Relaxed structures from a DFT study of these cases:
- a 2-atom Ti cluster on Si(111), with one CH3 on each top Si atom
- a single Ti adatom on Si(111), with one CH3 on each top Si atom
- a 3-atom Ti cluster on Si(111), with one CH3 on each top Si atom
- a 4-atom Ti cluster on Si(111), with one CH3 on each top Si atom
- a 5-atom Ti cluster on Si(111), with one CH3 on each top Si atom
- a 6-atom Ti cluster on Si(111), with one CH3 on each top Si atom

They can include metastable forms and reference structures, such as a clean host or a free molecule. Learned potentials proposed many of the starting structures, and made any amorphous part.

A slab (C9H36Si54Ti4, net moment 1.9 μB), relaxed in rev-vdW-DF2 with the first 27 atoms held:
103
Lattice="11.531 0 0 -5.7655 9.9861 0 0 0 29.4" pbc="T T F"
H 1.919 1.111 2
H 5.762 1.111 2
H 9.606 1.111 2
H -0.003 4.44 2
H 3.841 4.44 2
H 7.684 4.44 2
H -1.925 7.769 2
H 1.919 7.769 2
H 5.762 7.769 2
Si 1.919 1.111 3.496
Si 5.762 1.111 3.496
Si 9.606 1.111 3.496
Si -0.003 4.44 3.496
Si 3.841 4.44 3.496
Si 7.684 4.44 3.496
Si -1.925 7.769 3.496
Si 1.919 7.769 3.496
Si 5.762 7.769 3.496
Si 3.841 0.002 4.28
Si 7.684 0.002 4.28
Si 11.528 0.002 4.28
Si 1.919 3.33 4.28
Si 5.762 3.33 4.28
Si 9.606 3.33 4.28
Si -0.003 6.659 4.28
Si 3.841 6.659 4.28
Si 7.684 6.659 4.28
Si 3.84 0.002 6.637
Si 7.685 0.001 6.636
Si 11.526 0.004 6.637
Si 1.919 3.33 6.637
Si 5.763 3.329 6.636
Si 9.603 3.33 6.634
Si -0.001 6.66 6.636
Si 3.842 6.66 6.636
Si 7.68 6.661 6.633
Si -0.006 2.224 7.426
Si 3.842 2.221 7.426
Si 7.684 2.22 7.428
Si 1.921 5.55 7.426
Si 5.762 5.548 7.428
Si -1.929 5.551 7.414
Si -3.849 8.879 7.424
Si -0.002 8.879 7.425
Si 3.84 8.877 7.428
Si -0.009 2.217 9.783
Si 3.847 2.224 9.782
Si 7.686 2.219 9.784
Si -1.936 5.547 9.767
Si 5.762 5.55 9.785
Si 1.929 5.555 9.783
Si -3.857 8.879 9.782
Si 0.005 8.885 9.783
Si 3.842 8.881 9.785
Si -0.005 4.45 10.543
Si -1.923 7.769 10.545
Si 1.922 1.116 10.559
Si 5.764 1.115 10.583
Si 9.604 1.109 10.589
Si 3.844 4.438 10.586
Si 7.681 4.436 10.58
Si 1.921 7.771 10.584
Si 5.758 7.766 10.585
C 1.893 1.132 12.477
C 5.778 1.103 12.496
C 9.611 1.092 12.504
C 3.86 4.431 12.499
C 7.698 4.426 12.497
C -0.041 4.512 12.473
C -1.929 7.751 12.479
C 1.922 7.768 12.502
C 5.761 7.753 12.5
H 0.872 0.955 12.85
H -1.075 4.382 12.834
H 0.346 5.485 12.819
H -2.968 7.622 12.84
H -1.554 8.731 12.845
H 10.203 0.247 12.886
H 2.555 0.344 12.89
H 6.437 0.31 12.878
H 4.775 0.925 12.915
H 8.591 0.993 12.902
H 10.047 2.011 12.925
H 2.235 2.109 12.859
H 6.141 2.06 12.899
H 4.512 3.632 12.882
H 8.329 3.611 12.882
H 0.599 3.687 12.866
H 2.857 4.257 12.923
H 6.685 4.282 12.9
H 4.229 5.386 12.899
H 8.083 5.374 12.9
H -1.296 6.937 12.862
H 2.532 6.941 12.896
H 6.364 6.919 12.888
H 4.742 7.639 12.898
H 0.903 7.656 12.902
H 2.333 8.707 12.899
H 6.18 8.683 12.913
Ti 0.28 4.066 15.086
Ti -2.192 8.312 15.099
Ti 1.18 2.474 15.519
Ti -3.111 9.899 15.492

A slab (C9H36Si54Ti4, net moment 4.3 μB), relaxed in PBEsol with the first 27 atoms held:
103
Lattice="11.531 0 0 -5.7655 9.9861 0 0 0 29.4" pbc="T T F"
H 1.919 1.111 2
H 5.762 1.111 2
H 9.606 1.111 2
H -0.003 4.44 2
H 3.841 4.44 2
H 7.684 4.44 2
H -1.925 7.769 2
H 1.919 7.769 2
H 5.762 7.769 2
Si 1.919 1.111 3.496
Si 5.762 1.111 3.496
Si 9.606 1.111 3.496
Si -0.003 4.44 3.496
Si 3.841 4.44 3.496
Si 7.684 4.44 3.496
Si -1.925 7.769 3.496
Si 1.919 7.769 3.496
Si 5.762 7.769 3.496
Si 3.841 0.002 4.28
Si 7.684 0.002 4.28
Si 11.528 0.002 4.28
Si 1.919 3.33 4.28
Si 5.762 3.33 4.28
Si 9.606 3.33 4.28
Si -0.003 6.659 4.28
Si 3.841 6.659 4.28
Si 7.684 6.659 4.28
Si 3.842 0.001 6.625
Si 7.685 0.005 6.622
Si 11.528 0.003 6.625
Si 1.92 3.331 6.624
Si 5.765 3.328 6.622
Si 9.603 3.329 6.622
Si -0.003 6.658 6.624
Si 3.84 6.66 6.624
Si 7.683 6.658 6.625
Si -0.005 2.224 7.387
Si 3.844 2.221 7.388
Si 7.684 2.221 7.399
Si -1.926 5.547 7.388
Si 1.919 5.549 7.392
Si 5.761 5.546 7.387
Si -3.847 8.878 7.392
Si 0.001 8.878 7.387
Si 3.839 8.881 7.388
Si -0.021 2.231 9.731
Si 3.858 2.228 9.733
Si 7.684 2.22 9.745
Si -1.927 5.531 9.733
Si 1.919 5.549 9.736
Si 5.762 5.529 9.732
Si -3.847 8.877 9.743
Si 0.014 8.888 9.731
Si 3.826 8.889 9.733
Si 1.918 1.133 10.467
Si 5.766 1.111 10.533
Si 9.604 1.114 10.533
Si 0.001 4.444 10.525
Si 3.835 4.441 10.525
Si 7.683 4.436 10.533
Si -1.906 7.758 10.468
Si 1.92 7.763 10.524
Si 5.744 7.757 10.469
C 1.923 1.147 12.399
C 5.787 1.097 12.441
C 9.61 1.137 12.441
C 3.827 4.427 12.436
C 7.66 4.429 12.441
C -0.009 4.455 12.435
C -1.896 7.751 12.4
C 1.934 7.766 12.434
C 5.734 7.757 12.401
H 2.576 0.284 12.715
H -2.97 7.62 12.716
H -1.513 8.739 12.749
H 6.168 8.75 12.711
H 6.472 0.319 12.814
H 0.877 0.983 12.751
H 8.601 0.951 12.842
H 2.319 2.105 12.785
H 6.129 2.065 12.84
H 9.943 2.119 12.815
H 0.62 3.646 12.839
H 4.455 3.611 12.829
H 8.326 3.648 12.841
H 6.643 4.227 12.814
H -1.029 4.316 12.826
H 2.804 4.294 12.821
H 0.385 5.409 12.822
H 4.215 5.376 12.84
H -1.266 6.929 12.79
H 6.39 6.926 12.754
H 2.566 6.951 12.822
H 0.919 7.622 12.838
H 4.707 7.635 12.791
H 2.32 8.721 12.825
H 10.287 0.375 12.865
H 4.789 0.892 12.868
H 7.983 5.396 12.865
Ti 1.859 0.33 14.697
Ti 6.479 8.123 14.702
Ti -2.581 8.225 14.703
Ti -3.845 8.895 16.761

A slab (C9H36Si54Ti4, net moment 4.3 μB), relaxed in rev-vdW-DF2 with the first 27 atoms held:
103
Lattice="11.531 0 0 -5.7655 9.9861 0 0 0 29.4" pbc="T T F"
H 1.919 1.111 2
H 5.762 1.111 2
H 9.606 1.111 2
H -0.003 4.44 2
H 3.841 4.44 2
H 7.684 4.44 2
H -1.925 7.769 2
H 1.919 7.769 2
H 5.762 7.769 2
Si 1.919 1.111 3.496
Si 5.762 1.111 3.496
Si 9.606 1.111 3.496
Si -0.003 4.44 3.496
Si 3.841 4.44 3.496
Si 7.684 4.44 3.496
Si -1.925 7.769 3.496
Si 1.919 7.769 3.496
Si 5.762 7.769 3.496
Si 3.841 0.002 4.28
Si 7.684 0.002 4.28
Si 11.528 0.002 4.28
Si 1.919 3.33 4.28
Si 5.762 3.33 4.28
Si 9.606 3.33 4.28
Si -0.003 6.659 4.28
Si 3.841 6.659 4.28
Si 7.684 6.659 4.28
Si 3.841 0.001 6.637
Si 7.684 0.004 6.633
Si 11.528 0.003 6.637
Si 1.92 3.331 6.635
Si 5.764 3.328 6.633
Si 9.604 3.329 6.633
Si -0.003 6.658 6.635
Si 3.84 6.659 6.635
Si 7.684 6.658 6.636
Si -0.005 2.224 7.413
Si 3.843 2.221 7.414
Si 7.684 2.221 7.421
Si -1.925 5.547 7.414
Si 1.919 5.549 7.418
Si 5.761 5.546 7.411
Si -3.847 8.878 7.42
Si 0 8.879 7.413
Si 3.839 8.88 7.413
Si -0.017 2.23 9.767
Si 3.855 2.227 9.769
Si 7.684 2.221 9.777
Si -1.926 5.535 9.768
Si 1.919 5.55 9.773
Si 5.762 5.532 9.765
Si -3.848 8.877 9.781
Si 0.01 8.887 9.767
Si 3.827 8.887 9.767
Si 1.918 1.13 10.52
Si -1.909 7.76 10.522
Si 5.744 7.757 10.518
Si 5.766 1.112 10.572
Si 9.605 1.113 10.572
Si 0 4.444 10.569
Si 3.836 4.44 10.568
Si 7.683 4.437 10.572
Si 1.919 7.765 10.568
C 5.784 1.101 12.49
C 9.613 1.128 12.49
C 1.926 1.154 12.458
C 3.833 4.431 12.489
C 7.667 4.436 12.489
C -0.007 4.452 12.49
C -1.889 7.746 12.46
C 1.931 7.766 12.489
C 5.723 7.751 12.457
H 2.569 0.302 12.793
H 0.89 1.012 12.828
H 2.333 2.107 12.834
H -1.269 6.918 12.842
H 6.346 6.911 12.823
H -2.946 7.628 12.805
H 4.694 7.65 12.839
H -1.487 8.716 12.82
H 6.166 8.72 12.792
H 6.45 0.313 12.869
H 10.275 0.349 12.901
H 4.782 0.917 12.91
H 8.604 0.956 12.892
H 6.142 2.061 12.889
H 9.965 2.097 12.872
H 0.605 3.631 12.891
H 4.45 3.61 12.883
H 8.32 3.647 12.891
H -1.027 4.334 12.884
H 2.812 4.312 12.879
H 6.652 4.255 12.872
H 0.405 5.394 12.88
H 4.233 5.374 12.889
H 8.012 5.397 12.902
H 2.539 6.937 12.878
H 0.914 7.649 12.891
H 2.341 8.707 12.884
Ti 1.904 0.35 14.876
Ti 6.49 8.142 14.897
Ti -2.552 8.242 14.885
Ti -3.845 8.903 16.96

A slab (C9H36Si54Ti5, net moment 4 μB), relaxed in r2SCAN+rVV10 with the first 27 atoms held:
104
Lattice="11.531 0 0 -5.7655 9.9861 0 0 0 29.4" pbc="T T F"
H 1.919 1.111 2
H 5.762 1.111 2
H 9.606 1.111 2
H -0.003 4.44 2
H 3.841 4.44 2
H 7.684 4.44 2
H -1.925 7.769 2
H 1.919 7.769 2
H 5.762 7.769 2
Si 1.919 1.111 3.496
Si 5.762 1.111 3.496
Si 9.606 1.111 3.496
Si -0.003 4.44 3.496
Si 3.841 4.44 3.496
Si 7.684 4.44 3.496
Si -1.925 7.769 3.496
Si 1.919 7.769 3.496
Si 5.762 7.769 3.496
Si 3.841 0.002 4.28
Si 7.684 0.002 4.28
Si 11.528 0.002 4.28
Si 1.919 3.33 4.28
Si 5.762 3.33 4.28
Si 9.606 3.33 4.28
Si -0.003 6.659 4.28
Si 3.841 6.659 4.28
Si 7.684 6.659 4.28
Si 3.836 0.004 6.633
Si 7.681 0.004 6.636
Si 11.525 0.001 6.634
Si 1.917 3.331 6.626
Si 5.76 3.334 6.633
Si 9.603 3.332 6.634
Si -0.008 6.661 6.634
Si 3.837 6.662 6.633
Si 7.681 6.661 6.633
Si -0.005 2.224 7.418
Si 3.834 2.226 7.422
Si 7.678 2.225 7.428
Si 1.912 5.549 7.417
Si -1.932 5.552 7.426
Si 5.756 5.553 7.426
Si -3.852 8.881 7.426
Si -0.01 8.883 7.428
Si 3.834 8.881 7.43
Si 0.007 2.231 9.769
Si 3.825 2.235 9.775
Si 7.686 2.234 9.783
Si 1.912 5.539 9.767
Si -1.932 5.556 9.779
Si 5.758 5.557 9.778
Si -3.853 8.882 9.779
Si -0.015 8.881 9.784
Si 3.843 8.876 9.785
Si 5.746 1.129 10.547
Si 9.618 1.121 10.549
Si 1.908 7.758 10.545
Si 1.914 1.112 10.582
Si -0.016 4.446 10.577
Si 3.835 4.453 10.582
Si 7.675 4.454 10.586
Si -1.939 7.772 10.587
Si 5.762 7.771 10.588
C 1.913 1.11 12.488
C 9.625 1.141 12.462
C 5.712 1.156 12.47
C -0.031 4.429 12.484
C 3.806 4.471 12.486
C 7.651 4.461 12.491
C -1.948 7.75 12.492
C 1.881 7.723 12.46
C 5.767 7.774 12.49
H 6.38 0.326 12.821
H 4.69 1.009 12.84
H 8.569 1.025 12.793
H 6.108 2.117 12.83
H 10.023 2.092 12.834
H 0.84 7.636 12.798
H 2.314 8.682 12.823
H 2.523 0.293 12.879
H 10.214 0.306 12.866
H 0.904 0.981 12.884
H 2.31 2.047 12.884
H 0.565 3.603 12.876
H 8.196 3.611 12.909
H 4.42 3.669 12.902
H -1.05 4.322 12.864
H 2.791 4.34 12.865
H 6.629 4.408 12.87
H 0.375 5.356 12.891
H 4.191 5.415 12.878
H 8.101 5.373 12.887
H -1.392 6.892 12.875
H 2.475 6.892 12.85
H 6.336 6.928 12.883
H -2.966 7.684 12.879
H 4.758 7.723 12.91
H -1.491 8.648 12.915
H 6.221 8.688 12.879
Ti 8.895 0.731 14.935
Ti 6.353 0.826 14.876
Ti 1.766 8.549 14.927
Ti 3.958 8.676 16.22
Ti 1.9 9.962 17.003

A slab (C9H36Si54Ti5, net moment 2.1 μB), relaxed in r2SCAN+rVV10 with the first 27 atoms held:
104
Lattice="11.531 0 0 -5.7655 9.9861 0 0 0 29.4" pbc="T T F"
H 1.919 1.111 2
H 5.762 1.111 2
H 9.606 1.111 2
H -0.003 4.44 2
H 3.841 4.44 2
H 7.684 4.44 2
H -1.925 7.769 2
H 1.919 7.769 2
H 5.762 7.769 2
Si 1.919 1.111 3.496
Si 5.762 1.111 3.496
Si 9.606 1.111 3.496
Si -0.003 4.44 3.496
Si 3.841 4.44 3.496
Si 7.684 4.44 3.496
Si -1.925 7.769 3.496
Si 1.919 7.769 3.496
Si 5.762 7.769 3.496
Si 3.841 0.002 4.28
Si 7.684 0.002 4.28
Si 11.528 0.002 4.28
Si 1.919 3.33 4.28
Si 5.762 3.33 4.28
Si 9.606 3.33 4.28
Si -0.003 6.659 4.28
Si 3.841 6.659 4.28
Si 7.684 6.659 4.28
Si 3.842 0.001 6.631
Si 7.685 0.002 6.629
Si 11.529 0 6.627
Si 1.917 3.329 6.627
Si 5.76 3.332 6.628
Si 9.605 3.331 6.621
Si 0 6.659 6.629
Si 3.842 6.659 6.628
Si 7.685 6.658 6.628
Si -0.008 2.22 7.4
Si 3.838 2.221 7.409
Si 7.685 2.224 7.401
Si -1.922 5.547 7.401
Si 1.921 5.547 7.407
Si 5.763 5.55 7.41
Si -3.845 8.877 7.41
Si -0.002 8.879 7.414
Si 3.842 8.878 7.408
Si -0.02 2.227 9.747
Si 7.697 2.23 9.748
Si -1.921 5.534 9.748
Si 3.838 2.228 9.759
Si 1.922 5.548 9.754
Si 5.762 5.55 9.759
Si -3.849 8.87 9.761
Si 0.012 8.874 9.767
Si 3.844 8.877 9.755
Si 1.899 1.116 10.504
Si 5.775 1.123 10.513
Si 0.004 4.44 10.55
Si 7.684 4.445 10.548
Si -1.916 7.751 10.519
Si 9.601 1.106 10.55
Si 3.842 4.445 10.556
Si 1.933 7.76 10.552
Si 5.759 7.766 10.556
C 1.862 1.119 12.426
C 5.777 1.159 12.431
C -1.916 7.716 12.438
C 9.572 1.113 12.456
C 0.014 4.423 12.456
C 3.861 4.449 12.463
C 7.702 4.459 12.456
C 1.944 7.735 12.454
C 5.75 7.775 12.464
H 1.21 0.311 12.783
H 8.951 0.301 12.844
H 5.077 0.355 12.763
H 2.907 0.926 12.762
H 6.777 0.971 12.835
H 1.51 2.081 12.812
H 5.404 2.136 12.768
H 9.171 2.053 12.84
H -0.597 3.608 12.847
H 1.03 4.297 12.839
H 4.885 4.407 12.842
H 8.718 4.354 12.84
H 7.286 5.391 12.843
H -2.532 6.891 12.81
H 1.376 6.887 12.84
H -0.888 7.619 12.819
H 2.962 7.654 12.84
H -2.342 8.69 12.772
H 5.283 8.683 12.85
H 10.574 0.986 12.87
H 3.323 3.593 12.879
H 7.108 3.639 12.863
H -0.373 5.358 12.867
H 3.4 5.354 12.861
H 5.19 6.925 12.859
H 6.762 7.727 12.874
H 1.496 8.634 12.885
Ti 5.088 0.798 14.835
Ti 2.58 0.658 14.851
Ti -1.848 8.533 14.85
Ti 0.391 8.814 16.162
Ti 3.822 0.04 16.904

A slab (C9H36Si54Ti5, net moment 2.1 μB), relaxed in r2SCAN+rVV10 with the first 27 atoms held:
104
Lattice="11.531 0 0 -5.7655 9.9861 0 0 0 29.4" pbc="T T F"
H 1.919 1.111 2
H 5.762 1.111 2
H 9.606 1.111 2
H -0.003 4.44 2
H 3.841 4.44 2
H 7.684 4.44 2
H -1.925 7.769 2
H 1.919 7.769 2
H 5.762 7.769 2
Si 1.919 1.111 3.496
Si 5.762 1.111 3.496
Si 9.606 1.111 3.496
Si -0.003 4.44 3.496
Si 3.841 4.44 3.496
Si 7.684 4.44 3.496
Si -1.925 7.769 3.496
Si 1.919 7.769 3.496
Si 5.762 7.769 3.496
Si 3.841 0.002 4.28
Si 7.684 0.002 4.28
Si 11.528 0.002 4.28
Si 1.919 3.33 4.28
Si 5.762 3.33 4.28
Si 9.606 3.33 4.28
Si -0.003 6.659 4.28
Si 3.841 6.659 4.28
Si 7.684 6.659 4.28
Si 3.842 0.001 6.631
Si 7.686 0.002 6.629
Si 11.529 -0.001 6.628
Si 1.917 3.329 6.627
Si 5.761 3.332 6.629
Si 9.606 3.33 6.621
Si 0 6.66 6.629
Si 3.842 6.659 6.628
Si 7.685 6.658 6.628
Si -0.007 2.22 7.401
Si 3.839 2.221 7.409
Si 7.685 2.224 7.401
Si -1.922 5.547 7.401
Si 1.921 5.546 7.407
Si 5.764 5.55 7.41
Si -3.845 8.876 7.41
Si -0.001 8.879 7.414
Si 3.842 8.878 7.408
Si -0.02 2.227 9.747
Si 7.697 2.23 9.748
Si -1.92 5.534 9.749
Si 3.838 2.228 9.759
Si 1.922 5.547 9.754
Si 5.763 5.55 9.76
Si -3.849 8.869 9.762
Si 0.012 8.874 9.768
Si 3.844 8.877 9.755
Si 1.9 1.115 10.505
Si 5.776 1.123 10.513
Si 7.685 4.445 10.548
Si -1.916 7.75 10.519
Si 9.601 1.105 10.551
Si 0.005 4.439 10.55
Si 3.843 4.445 10.556
Si 1.933 7.76 10.552
Si 5.759 7.766 10.557
C 1.861 1.116 12.426
C 5.778 1.163 12.43
C -1.908 7.718 12.438
C 9.572 1.111 12.456
C 0.016 4.421 12.457
C 3.862 4.447 12.464
C 7.705 4.461 12.456
C 1.948 7.732 12.453
C 5.751 7.772 12.465
H 1.209 0.307 12.78
H 8.946 0.304 12.843
H 5.069 0.366 12.765
H 2.907 0.924 12.763
H 6.777 0.966 12.834
H 1.507 2.077 12.813
H 5.416 2.146 12.764
H 9.179 2.055 12.84
H -0.594 3.604 12.846
H 1.031 4.296 12.839
H 4.886 4.406 12.842
H 8.723 4.361 12.839
H 7.288 5.393 12.842
H -2.524 6.895 12.815
H 1.374 6.888 12.839
H -0.879 7.619 12.813
H 2.966 7.642 12.837
H -2.331 8.694 12.773
H 10.574 0.977 12.87
H 3.326 3.589 12.878
H 7.114 3.64 12.867
H -0.373 5.354 12.869
H 3.4 5.351 12.863
H 5.2 6.917 12.859
H 6.764 7.734 12.874
H 1.509 8.634 12.887
H 5.276 8.675 12.853
Ti 5.095 0.805 14.833
Ti 2.593 0.659 14.855
Ti -1.83 8.535 14.852
Ti 0.416 8.83 16.153
Ti 3.831 0.037 16.905

A slab (C9H36Si54Ti5, net moment 1.7 μB), relaxed in r2SCAN+rVV10 with the first 27 atoms held:
104
Lattice="11.531 0 0 -5.7655 9.9861 0 0 0 29.4" pbc="T T F"
H 1.919 1.111 2
H 5.762 1.111 2
H 9.606 1.111 2
H -0.003 4.44 2
H 3.841 4.44 2
H 7.684 4.44 2
H -1.925 7.769 2
H 1.919 7.769 2
H 5.762 7.769 2
Si 1.919 1.111 3.496
Si 5.762 1.111 3.496
Si 9.606 1.111 3.496
Si -0.003 4.44 3.496
Si 3.841 4.44 3.496
Si 7.684 4.44 3.496
Si -1.925 7.769 3.496
Si 1.919 7.769 3.496
Si 5.762 7.769 3.496
Si 3.841 0.002 4.28
Si 7.684 0.002 4.28
Si 11.528 0.002 4.28
Si 1.919 3.33 4.28
Si 5.762 3.33 4.28
Si 9.606 3.33 4.28
Si -0.003 6.659 4.28
Si 3.841 6.659 4.28
Si 7.684 6.659 4.28
Si 3.839 -0.001 6.63
Si 7.684 0.003 6.625
Si 11.528 0.002 6.63
Si 1.921 3.331 6.628
Si 5.765 3.327 6.624
Si 9.605 3.33 6.623
Si -0.003 6.658 6.627
Si 3.839 6.659 6.628
Si 7.682 6.659 6.63
Si -0.004 2.224 7.399
Si 3.844 2.22 7.402
Si 7.687 2.22 7.404
Si -1.926 5.547 7.399
Si 1.918 5.549 7.407
Si 5.76 5.545 7.4
Si -3.849 8.877 7.416
Si -0.001 8.878 7.402
Si 3.839 8.879 7.402
Si -0.014 2.231 9.745
Si 3.858 2.226 9.748
Si -1.926 5.539 9.746
Si 5.76 5.533 9.747
Si 0.011 8.889 9.748
Si 3.828 8.886 9.75
Si 7.688 2.221 9.751
Si 1.919 5.551 9.756
Si -3.848 8.877 9.774
Si 1.92 1.134 10.498
Si 5.773 1.114 10.548
Si 9.607 1.115 10.548
Si -0.003 4.446 10.545
Si 3.836 4.438 10.549
Si 7.684 4.437 10.547
Si -1.905 7.761 10.507
Si 5.741 7.755 10.507
Si 1.918 7.767 10.55
C 5.813 1.099 12.45
C 1.919 1.164 12.417
C -1.904 7.705 12.424
C 5.69 7.713 12.435
C 9.624 1.13 12.454
C 3.824 4.414 12.458
C 7.661 4.418 12.453
C -0.021 4.46 12.454
C 1.923 7.77 12.46
H -2.954 7.525 12.734
H 6.474 0.309 12.812
H 2.648 0.4 12.764
H 0.905 0.915 12.765
H 6.183 2.048 12.843
H 2.224 2.144 12.799
H 10.006 2.081 12.831
H 4.391 3.567 12.849
H 8.291 3.618 12.847
H 2.804 4.338 12.84
H 6.648 4.253 12.825
H -1.04 4.376 12.838
H 0.413 5.384 12.842
H 6.267 6.846 12.788
H -1.265 6.893 12.788
H 4.656 7.652 12.792
H -1.555 8.671 12.838
H 6.168 8.655 12.796
H 10.258 0.338 12.863
H 4.829 0.917 12.893
H 8.621 0.991 12.86
H 0.557 3.629 12.863
H 4.26 5.326 12.87
H 8.015 5.36 12.879
H 2.472 6.911 12.851
H 0.909 7.725 12.861
H 2.388 8.677 12.851
Ti 1.914 0.336 14.8
Ti 6.383 8.044 14.83
Ti -2.572 8.129 14.806
Ti 4.083 0.139 16.023
Ti -3.67 8.99 16.934

A slab (C9H36Si54Ti5, net moment 1.9 μB), relaxed in r2SCAN+rVV10 with the first 27 atoms held:
104
Lattice="11.531 0 0 -5.7655 9.9861 0 0 0 29.4" pbc="T T F"
H 1.919 1.111 2
H 5.762 1.111 2
H 9.606 1.111 2
H -0.003 4.44 2
H 3.841 4.44 2
H 7.684 4.44 2
H -1.925 7.769 2
H 1.919 7.769 2
H 5.762 7.769 2
Si 1.919 1.111 3.496
Si 5.762 1.111 3.496
Si 9.606 1.111 3.496
Si -0.003 4.44 3.496
Si 3.841 4.44 3.496
Si 7.684 4.44 3.496
Si -1.925 7.769 3.496
Si 1.919 7.769 3.496
Si 5.762 7.769 3.496
Si 3.841 0.002 4.28
Si 7.684 0.002 4.28
Si 11.528 0.002 4.28
Si 1.919 3.33 4.28
Si 5.762 3.33 4.28
Si 9.606 3.33 4.28
Si -0.003 6.659 4.28
Si 3.841 6.659 4.28
Si 7.684 6.659 4.28
Si 3.841 0.001 6.628
Si 7.687 0.002 6.628
Si 11.529 0.001 6.627
Si 1.918 3.328 6.627
Si 5.762 3.329 6.631
Si 9.606 3.33 6.628
Si -0.004 6.661 6.621
Si 3.839 6.659 6.627
Si 7.682 6.661 6.628
Si -0.004 2.22 7.407
Si 3.84 2.22 7.408
Si 7.685 2.22 7.41
Si 1.914 5.548 7.397
Si 5.76 5.549 7.405
Si -1.924 5.552 7.397
Si -3.846 8.879 7.408
Si -0.001 8.877 7.401
Si 3.843 8.877 7.406
Si -1.909 5.559 9.742
Si 1.903 5.554 9.743
Si 0.003 8.863 9.748
Si -0.001 2.218 9.755
Si 3.839 2.209 9.759
Si 7.699 2.215 9.763
Si 5.762 5.558 9.754
Si -3.846 8.878 9.757
Si 3.844 8.877 9.754
Si 5.772 1.093 10.518
Si -0.007 4.434 10.547
Si 3.825 4.444 10.494
Si 7.699 4.452 10.5
Si -1.924 7.772 10.543
Si 1.927 7.766 10.544
Si 1.915 1.107 10.554
Si 9.618 1.104 10.555
Si 5.765 7.774 10.554
C 5.747 1.078 12.438
C 3.77 4.46 12.421
C 7.697 4.483 12.421
C 1.894 1.112 12.462
C 9.619 1.086 12.459
C -0.039 4.443 12.453
C -1.914 7.784 12.451
C 1.935 7.753 12.45
C 5.78 7.776 12.462
H 1.352 0.247 12.85
H 5.151 0.235 12.807
H 9.034 0.248 12.844
H 6.769 1.024 12.848
H 10.634 0.991 12.85
H 1.4 2.007 12.845
H 5.272 2.033 12.753
H -0.674 3.643 12.839
H 3.119 3.646 12.768
H 7.08 3.617 12.753
H 4.818 4.289 12.773
H 8.709 4.38 12.825
H -0.424 5.391 12.835
H 3.397 5.425 12.785
H 7.24 5.424 12.758
H 1.32 6.942 12.844
H 2.949 7.629 12.836
H -0.9 7.675 12.842
H 6.801 7.715 12.845
H -2.328 8.718 12.837
H 2.903 1.089 12.881
H 9.182 1.996 12.881
H 0.959 4.299 12.871
H 5.225 6.929 12.875
H -2.515 6.967 12.853
H 1.548 8.691 12.852
H 5.333 8.689 12.858
Ti 4.373 4.072 14.817
Ti 6.986 4.14 14.827
Ti 5.778 1.905 14.854
Ti 7.924 2.205 16.089
Ti 5.893 3.328 16.953

A slab (C9H36Si54Ti5, net moment 2.1 μB), relaxed in r2SCAN+rVV10 with the first 27 atoms held:
104
Lattice="11.531 0 0 -5.7655 9.9861 0 0 0 29.4" pbc="T T F"
H 1.919 1.111 2
H 5.762 1.111 2
H 9.606 1.111 2
H -0.003 4.44 2
H 3.841 4.44 2
H 7.684 4.44 2
H -1.925 7.769 2
H 1.919 7.769 2
H 5.762 7.769 2
Si 1.919 1.111 3.496
Si 5.762 1.111 3.496
Si 9.606 1.111 3.496
Si -0.003 4.44 3.496
Si 3.841 4.44 3.496
Si 7.684 4.44 3.496
Si -1.925 7.769 3.496
Si 1.919 7.769 3.496
Si 5.762 7.769 3.496
Si 3.841 0.002 4.28
Si 7.684 0.002 4.28
Si 11.528 0.002 4.28
Si 1.919 3.33 4.28
Si 5.762 3.33 4.28
Si 9.606 3.33 4.28
Si -0.003 6.659 4.28
Si 3.841 6.659 4.28
Si 7.684 6.659 4.28
Si 7.675 0.002 6.622
Si -1.916 3.324 6.589
Si 1.938 3.326 6.633
Si 5.769 3.332 6.618
Si -0.002 6.673 6.635
Si 3.833 6.658 6.625
Si 7.671 6.684 6.641
Si 5.765 9.976 6.635
Si -1.955 9.975 6.657
Si -0.001 2.221 7.35
Si -1.935 5.534 7.325
Si 3.868 2.21 7.413
Si 7.702 2.229 7.354
Si 1.915 5.547 7.401
Si 5.754 5.55 7.392
Si -0.012 8.9 7.426
Si 3.83 8.878 7.393
Si -3.876 8.882 7.528
Si -1.909 5.458 9.64
Si -0.038 2.236 9.675
Si 7.728 2.254 9.682
Si 1.921 5.54 9.746
Si 5.744 5.53 9.737
Si 3.813 8.887 9.738
Si 3.907 2.247 9.766
Si 0.059 8.916 9.787
Si -3.857 8.872 9.973
Si -1.833 7.657 10.337
Si 1.917 1.251 10.447
Si 9.614 1.115 10.51
Si 0 4.425 10.512
Si 7.677 4.457 10.516
Si 5.673 7.718 10.543
Si 5.859 1.165 10.583
Si 3.837 4.443 10.562
Si 1.925 7.749 10.559
Ti -2.235 9.7 11.894
H -2.899 6.7 12.095
C -2.109 7.473 12.217
C 1.982 1.382 12.326
C 9.697 1.111 12.41
C 6.32 1.427 12.438
C -0.091 4.446 12.417
C 7.566 4.43 12.426
H 7.233 2.008 12.527
C 3.765 4.413 12.473
H 4.179 7.327 12.483
C 5.233 7.579 12.461
C 1.822 7.727 12.469
H 2.221 2.416 12.609
H 10.595 0.58 12.737
H 0.934 1.159 12.655
H 6.575 4.078 12.715
H -1.27 6.935 12.708
H 9.752 2.123 12.815
H 0.456 3.605 12.844
H -1.127 4.387 12.756
H 2.732 4.523 12.811
H 0.339 5.368 12.814
H 0.773 7.769 12.774
Ti -4.185 8.194 12.789
H 6.49 0.456 12.925
H 8.842 0.606 12.857
H 5.533 2.018 12.947
H 4.129 3.464 12.873
H 8.304 3.768 12.881
H 4.348 5.207 12.932
H 7.692 5.412 12.893
H 2.259 6.825 12.901
H 2.317 8.591 12.917
H 5.733 6.759 13.018
H 5.294 8.517 13.078
H -0.791 9.253 13.171
Ti 2.199 0.327 14.135
Ti -1.986 8.342 14.276
Ti 4.806 0.66 14.43
H -2.284 9.805 15.561
